Relaxed structures from a DFT study of these cases:
- the reaction Hf* + Htfac(g) → Hf(tfac)* + H* (on O) (tfac = trifluoroacetylacetonate) at a top Hf atom (originally bonded to 5 O) on bare amorphous HfO2
- a top Hf atom (originally bonded to 5 O) carrying 1 tfac (the surface has 1 H on its O atoms; tfac = trifluoroacetylacetonate) on bare amorphous HfO2

They can include metastable forms and reference structures, such as a clean host or a free molecule. Learned potentials proposed many of the starting structures, and made any amorphous part.

A slab (C5F3H11Hf28O61), relaxed in r2SCAN+rVV10 with the first 49 atoms held:
108
Lattice="11.0452 0 0 -0.3012 10.8186 0 0 0 30" pbc="T T F"
H 3.936 6.808 6
O 4.147 7.473 6.655
H 0.503 1.544 7.021
H 2.618 3.776 7.005
O 1.034 0.885 7.479
O 1.971 3.436 7.627
H 6.892 8.544 7.691
O 1.544 9.102 7.87
O 9.528 8.735 8.066
Hf 3.057 7.979 8.209
H 4.377 10.627 8.22
O 2.018 6.307 8.3
O 4.565 9.685 8.312
O 6.901 8.257 8.61
Hf -0.088 9.996 8.559
O 10.165 4.413 8.75
Hf 2.333 1.742 8.914
O 4.261 1.958 8.916
Hf 1.026 4.792 8.981
H 6.879 6.044 8.958
O 9.872 0.572 9.287
O 6.962 5.309 9.578
O 7.571 2.533 9.751
Hf 8.725 8.243 9.782
O 1.72 0.124 9.932
Hf 5.617 9.168 10.042
O 1.548 3.061 10.13
Hf 8.717 4.309 10.109
O 3.958 7.954 10.117
Hf 5.618 2.347 10.356
O 9.403 6.454 10.389
O 10.53 9.066 10.431
O 5.564 0.263 10.567
Hf 8.797 1.012 10.78
O 7.66 9.826 10.836
O 0.983 5.385 10.872
O 5.046 4.194 10.951
O 6.887 7.56 10.973
O 9.74 2.813 11.216
Hf 6.206 5.764 11.69
O 1.466 8.172 11.661
Hf 0.733 10.249 11.7
Hf -0.152 6.857 11.828
Hf 0.517 3.438 11.92
O 7.726 4.499 11.956
O 4.279 2.079 12.061
O 6.846 1.814 12.203
Hf 3.387 7.977 12.179
O 5.192 9.052 12.168
O 9.939 0.174 12.285
O 4.16 6.129 12.321
O 0.978 1.486 12.361
O 10.298 5.043 12.588
O 2.807 10.199 12.556
Hf 5.139 0.294 12.653
Hf 7.388 8.723 12.742
Hf 3.988 3.953 12.774
O 9.41 8.081 12.843
O 2.03 4.077 13.173
O 6.764 6.896 13.412
Hf 7.483 3.116 13.599
O 5.766 4.423 13.637
O 6.685 10.45 13.567
O 0.471 9.902 13.723
O 0.473 6.857 13.913
Hf 10.754 1.042 14.014
O -0.08 3.122 14.216
O 3.065 8.127 14.248
O 8.763 1.659 14.386
O 4.473 0.185 14.552
Hf 10.347 5.146 14.567
O 3.808 2.854 14.677
O 8.355 4.72 14.712
Hf 10.269 8.557 14.796
Hf 2.292 10.099 14.762
O 7.922 8.676 14.943
O 1.541 1.196 15.075
O 6.328 2.473 15.121
Hf 1.9 3.253 15.136
O 3.467 5.303 15.244
Hf 7.566 6.563 15.202
Hf 7.67 10.782 15.255
Hf 2.037 6.762 15.4
O 9.693 10.445 15.432
O 9.569 6.792 15.65
Hf 5.126 4.262 15.736
O 0.893 5.031 15.737
O 1.045 8.599 15.845
Hf 5.04 1.254 16.212
O 6.231 5.826 16.368
O 6.656 0.212 16.668
O 3.107 10.711 16.708
O 4.817 2.964 17.191
O 2.064 3.278 17.232
O 2.54 6.632 17.418
H 2.506 10.777 17.456
C 2.228 3.647 18.427
C 2.959 6.125 18.494
H 4.814 7.045 18.816
C 2.669 4.83 18.999
F 2.758 1.447 19.164
F 0.677 2.044 19.186
C 3.841 7.011 19.318
H 3.447 8.028 19.32
C 1.926 2.485 19.396
H 2.897 4.729 20.051
H 3.986 6.65 20.332
F 2.035 2.796 20.692

A slab (C5F3H11Hf28O61), relaxed in r2SCAN+rVV10 with the first 49 atoms held:
108
Lattice="11.0452 0 0 -0.3012 10.8186 0 0 0 30" pbc="T T F"
H 3.936 6.808 6
O 4.147 7.473 6.655
H 0.503 1.544 7.021
H 2.618 3.776 7.005
O 1.034 0.885 7.479
O 1.971 3.436 7.627
H 6.892 8.544 7.691
O 1.544 9.102 7.87
O 9.528 8.735 8.066
Hf 3.057 7.979 8.209
H 4.377 10.627 8.22
O 2.018 6.307 8.3
O 4.565 9.685 8.312
O 6.901 8.257 8.61
Hf -0.088 9.996 8.559
O 10.165 4.413 8.75
Hf 2.333 1.742 8.914
O 4.261 1.958 8.916
Hf 1.026 4.792 8.981
H 6.879 6.044 8.958
O 9.872 0.572 9.287
O 6.962 5.309 9.578
O 7.571 2.533 9.751
Hf 8.725 8.243 9.782
O 1.72 0.124 9.932
Hf 5.617 9.168 10.042
O 1.548 3.061 10.13
Hf 8.717 4.309 10.109
O 3.958 7.954 10.117
Hf 5.618 2.347 10.356
O 9.403 6.454 10.389
O 10.53 9.066 10.431
O 5.564 0.263 10.567
Hf 8.797 1.012 10.78
O 7.66 9.826 10.836
O 0.983 5.385 10.872
O 5.046 4.194 10.951
O 6.887 7.56 10.973
O 9.74 2.813 11.216
Hf 6.206 5.764 11.69
O 1.466 8.172 11.661
Hf 0.733 10.249 11.7
Hf -0.152 6.857 11.828
Hf 0.517 3.438 11.92
O 7.726 4.499 11.956
O 4.279 2.079 12.061
O 6.846 1.814 12.203
Hf 3.387 7.977 12.179
O 5.192 9.052 12.168
O 9.941 0.179 12.284
O 4.161 6.127 12.328
O 0.983 1.489 12.363
O 10.296 5.043 12.583
O 2.807 10.194 12.551
Hf 5.138 0.293 12.651
Hf 7.385 8.721 12.743
Hf 3.987 3.95 12.774
O 9.407 8.084 12.834
O 2.031 4.087 13.181
O 6.762 6.893 13.415
Hf 7.48 3.113 13.601
O 6.679 10.45 13.569
O 5.76 4.415 13.653
O 0.468 9.909 13.72
O 0.463 6.864 13.911
Hf 10.76 1.047 14.015
O -0.078 3.126 14.216
O 3.062 8.127 14.248
O 8.769 1.662 14.383
O 4.452 0.205 14.544
Hf 10.342 5.15 14.561
O 3.799 2.872 14.68
O 8.353 4.716 14.709
Hf 10.263 8.556 14.789
Hf 2.285 10.093 14.76
O 7.926 8.677 14.935
O 1.543 1.204 15.088
O 6.326 2.441 15.117
Hf 1.897 3.265 15.146
Hf 7.561 6.556 15.207
Hf 7.68 10.78 15.25
O 3.468 5.313 15.315
Hf 2.031 6.768 15.41
O 9.697 10.448 15.431
O 9.562 6.792 15.647
O 0.884 5.036 15.731
Hf 5.121 4.241 15.755
O 1.037 8.614 15.834
Hf 5.065 1.209 16.214
O 6.246 5.787 16.37
O 6.681 0.187 16.68
O 3.14 10.647 16.708
O 4.84 2.905 17.204
O 2.092 3.353 17.258
O 2.431 6.716 17.438
H 2.656 10.446 17.513
F 4.664 7.919 18.289
C 2.552 3.628 18.392
C 3.093 6.159 18.369
C 3.133 4.861 18.827
H 1.875 1.729 19.088
C 3.914 7.209 19.141
C 2.543 2.526 19.408
H 3.564 2.137 19.47
H 3.698 4.746 19.742
F 3.083 8.073 19.759
F 4.726 6.696 20.074
H 2.266 2.887 20.398

A slab (C5F3H11Hf28O61), relaxed in r2SCAN+rVV10 with the first 49 atoms held:
108
Lattice="11.0452 0 0 -0.3012 10.8186 0 0 0 30" pbc="T T F"
H 3.936 6.808 6
O 4.147 7.473 6.655
H 0.503 1.544 7.021
H 2.618 3.776 7.005
O 1.034 0.885 7.479
O 1.971 3.436 7.627
H 6.892 8.544 7.691
O 1.544 9.102 7.87
O 9.528 8.735 8.066
Hf 3.057 7.979 8.209
H 4.377 10.627 8.22
O 2.018 6.307 8.3
O 4.565 9.685 8.312
O 6.901 8.257 8.61
Hf -0.088 9.996 8.559
O 10.165 4.413 8.75
Hf 2.333 1.742 8.914
O 4.261 1.958 8.916
Hf 1.026 4.792 8.981
H 6.879 6.044 8.958
O 9.872 0.572 9.287
O 6.962 5.309 9.578
O 7.571 2.533 9.751
Hf 8.725 8.243 9.782
O 1.72 0.124 9.932
Hf 5.617 9.168 10.042
O 1.548 3.061 10.13
Hf 8.717 4.309 10.109
O 3.958 7.954 10.117
Hf 5.618 2.347 10.356
O 9.403 6.454 10.389
O 10.53 9.066 10.431
O 5.564 0.263 10.567
Hf 8.797 1.012 10.78
O 7.66 9.826 10.836
O 0.983 5.385 10.872
O 5.046 4.194 10.951
O 6.887 7.56 10.973
O 9.74 2.813 11.216
Hf 6.206 5.764 11.69
O 1.466 8.172 11.661
Hf 0.733 10.249 11.7
Hf -0.152 6.857 11.828
Hf 0.517 3.438 11.92
O 7.726 4.499 11.956
O 4.279 2.079 12.061
O 6.846 1.814 12.203
Hf 3.387 7.977 12.179
O 5.192 9.052 12.168
O 9.94 0.188 12.284
O 4.174 6.132 12.321
O 0.996 1.487 12.366
O 2.812 10.198 12.54
Hf 5.139 0.288 12.643
O 10.323 5.065 12.616
Hf 4.019 3.954 12.748
Hf 7.396 8.719 12.748
O 9.423 8.086 12.85
O 2.054 4.088 13.133
O 6.776 6.892 13.413
Hf 7.476 3.13 13.618
O 5.767 4.442 13.643
O 6.688 10.45 13.568
O 0.465 9.931 13.718
Hf 10.75 1.048 14.018
O 0.49 6.852 13.998
O -0.067 3.126 14.138
O 2.994 8.123 14.231
O 8.749 1.664 14.4
O 4.475 0.183 14.543
O 3.843 2.844 14.59
Hf 10.393 5.162 14.609
O 8.396 4.721 14.69
Hf 2.288 10.067 14.747
Hf 10.285 8.558 14.815
Hf 1.928 3.273 14.993
O 7.918 8.67 14.951
O 1.532 1.25 15.114
O 6.331 2.55 15.202
Hf 7.581 6.542 15.203
O 3.38 5.234 15.304
Hf 7.667 10.772 15.261
O 9.688 10.454 15.431
Hf 2.065 6.803 15.59
O 9.571 6.792 15.675
Hf 5.078 4.271 15.76
O 0.93 4.874 15.805
O 1.038 8.714 15.841
Hf 5 1.266 16.169
O 6.27 5.765 16.374
O 6.63 0.237 16.653
O 3.11 10.705 16.702
O 3.673 7.546 16.805
O 4.531 2.95 17.134
H 2.518 10.676 17.459
O 1.269 6.714 17.569
H 5.525 9.192 17.739
C 3.807 7.969 17.991
H 5.842 7.541 18.267
C 5.173 8.396 18.402
C 1.547 7.369 18.616
C 2.733 8.009 18.909
F 10.374 7.992 19.094
H 5.212 8.735 19.435
C 0.4 7.378 19.628
F 0.035 6.131 19.948
H 2.878 8.447 19.883
F 0.71 8.021 20.764

A slab (C5F3H11Hf28O61), relaxed in r2SCAN+rVV10 with the first 49 atoms held:
108
Lattice="11.0452 0 0 -0.3012 10.8186 0 0 0 30" pbc="T T F"
H 3.936 6.808 6
O 4.147 7.473 6.655
H 0.503 1.544 7.021
H 2.618 3.776 7.005
O 1.034 0.885 7.479
O 1.971 3.436 7.627
H 6.892 8.544 7.691
O 1.544 9.102 7.87
O 9.528 8.735 8.066
Hf 3.057 7.979 8.209
H 4.377 10.627 8.22
O 2.018 6.307 8.3
O 4.565 9.685 8.312
O 6.901 8.257 8.61
Hf -0.088 9.996 8.559
O 10.165 4.413 8.75
Hf 2.333 1.742 8.914
O 4.261 1.958 8.916
Hf 1.026 4.792 8.981
H 6.879 6.044 8.958
O 9.872 0.572 9.287
O 6.962 5.309 9.578
O 7.571 2.533 9.751
Hf 8.725 8.243 9.782
O 1.72 0.124 9.932
Hf 5.617 9.168 10.042
O 1.548 3.061 10.13
Hf 8.717 4.309 10.109
O 3.958 7.954 10.117
Hf 5.618 2.347 10.356
O 9.403 6.454 10.389
O 10.53 9.066 10.431
O 5.564 0.263 10.567
Hf 8.797 1.012 10.78
O 7.66 9.826 10.836
O 0.983 5.385 10.872
O 5.046 4.194 10.951
O 6.887 7.56 10.973
O 9.74 2.813 11.216
Hf 6.206 5.764 11.69
O 1.466 8.172 11.661
Hf 0.733 10.249 11.7
Hf -0.152 6.857 11.828
Hf 0.517 3.438 11.92
O 7.726 4.499 11.956
O 4.279 2.079 12.061
O 6.846 1.814 12.203
Hf 3.387 7.977 12.179
O 5.192 9.052 12.168
O 9.95 0.195 12.291
O 4.166 6.134 12.33
O 1.001 1.5 12.384
O 10.315 5.054 12.616
O 2.796 10.195 12.558
Hf 5.151 0.298 12.653
Hf 3.992 3.95 12.74
O 9.435 8.086 12.793
Hf 7.388 8.719 12.759
O 2.021 4.135 13.15
O 6.763 6.893 13.465
Hf 7.459 3.139 13.631
O 5.741 4.4 13.643
O 6.67 10.459 13.586
O 0.46 9.92 13.73
Hf 10.754 1.06 14.032
O 0.455 6.858 13.963
O -0.062 3.144 14.201
O 3.026 8.107 14.226
O 8.757 1.675 14.403
O 3.777 2.812 14.528
O 4.456 0.112 14.559
Hf 10.326 5.162 14.608
O 8.366 4.723 14.684
Hf 10.222 8.556 14.766
O 8.026 8.738 14.826
Hf 2.253 10.088 14.761
Hf 1.919 3.32 15.016
O 1.544 1.246 15.127
O 6.277 2.419 15.158
O 3.363 5.179 15.307
Hf 7.47 6.592 15.327
Hf 7.689 10.782 15.268
Hf 2.064 6.805 15.425
O 9.719 10.48 15.448
O 9.496 6.805 15.66
Hf 5.048 4.132 15.752
O 0.9 4.988 15.851
O 1.02 8.604 15.86
Hf 5.014 1.136 16.202
O 6.391 5.375 16.407
O 6.172 7.889 16.564
O 6.662 0.177 16.699
O 3.057 10.643 16.722
O 3.264 7.307 17.042
O 4.458 2.807 17.117
H 2.418 10.788 17.424
C 5.98 8.303 17.73
F 8.25 9.076 17.703
C 3.514 7.978 18.094
C 4.789 8.439 18.444
H 1.535 8.634 18.423
C 7.268 8.625 18.518
C 2.359 8.222 19.013
F 7.735 7.49 19.075
H 2.01 7.263 19.407
H 4.869 8.926 19.405
F 7.108 9.524 19.49
H 2.606 8.879 19.844
